Relaxed structures: GeAs4STe6

In GeAs4STe6, every As atom was replaced by Ga, In or Sb. Each began in the structure of GeAs4STe6, and the atoms and the lattice relaxed within its symmetry.

GeAs4STe6 (P-3m1), relaxed in rVV10:
{"group": "P-3m1", "cell": {"a": 4.115, "c": 23.038}, "sites": [["As", "2d", "1/3", "2/3", 0.1632], ["As", "2d", "1/3", "2/3", 0.4324], ["Ge", "1a", 0, 0, 0], ["S", "1b", 0, 0, 0.5], ["Te", "2c", 0, 0, 0.2327], ["Te", "2d", "1/3", "2/3", 0.6375], ["Te", "2d", "1/3", "2/3", 0.9209]]}

GeGa4STe6 (P-3m1), unstable to distortion according to a learned potential, relaxed in r2SCAN+rVV10:
{"group": "P-3m1", "cell": {"a": 3.974, "c": 22.887}, "sites": [["Ga", "2d", "1/3", "2/3", 0.1621], ["Ga", "2d", "1/3", "2/3", 0.4296], ["Ge", "1a", 0, 0, 0], ["S", "1b", 0, 0, 0.5], ["Te", "2c", 0, 0, 0.2223], ["Te", "2d", "1/3", "2/3", 0.6314], ["Te", "2d", "1/3", "2/3", 0.9246]]}

GeGa4STe6 (P-3m1), unstable to distortion according to a learned potential, relaxed in rVV10:
{"group": "P-3m1", "cell": {"a": 4.094, "c": 22.58}, "sites": [["Ga", "2d", "1/3", "2/3", 0.1691], ["Ga", "2d", "1/3", "2/3", 0.4281], ["Ge", "1a", 0, 0, 0], ["S", "1b", 0, 0, 0.5], ["Te", "2c", 0, 0, 0.2315], ["Te", "2d", "1/3", "2/3", 0.6351], ["Te", "2d", "1/3", "2/3", 0.9218]]}

GeIn4STe6 (P-3m1), held on the lattice of GeAs4STe6, relaxed in r2SCAN+rVV10:
{"group": "P-3m1", "cell": {"a": 4.01, "c": 23.032}, "sites": [["Ge", "1a", 0, 0, 0], ["In", "2d", "1/3", "2/3", 0.1624], ["In", "2d", "1/3", "2/3", 0.4277], ["S", "1b", 0, 0, 0.5], ["Te", "2c", 0, 0, 0.2311], ["Te", "2d", "1/3", "2/3", 0.6416], ["Te", "2d", "1/3", "2/3", 0.926]]}

GeIn4STe6 (P-3m1), held on the lattice of GeAs4STe6, relaxed in rVV10:
{"group": "P-3m1", "cell": {"a": 4.116, "c": 22.968}, "sites": [["Ge", "1a", 0, 0, 0], ["In", "2d", "1/3", "2/3", 0.1655], ["In", "2d", "1/3", "2/3", 0.4273], ["S", "1b", 0, 0, 0.5], ["Te", "2c", 0, 0, 0.2361], ["Te", "2d", "1/3", "2/3", 0.6442], ["Te", "2d", "1/3", "2/3", 0.924]]}
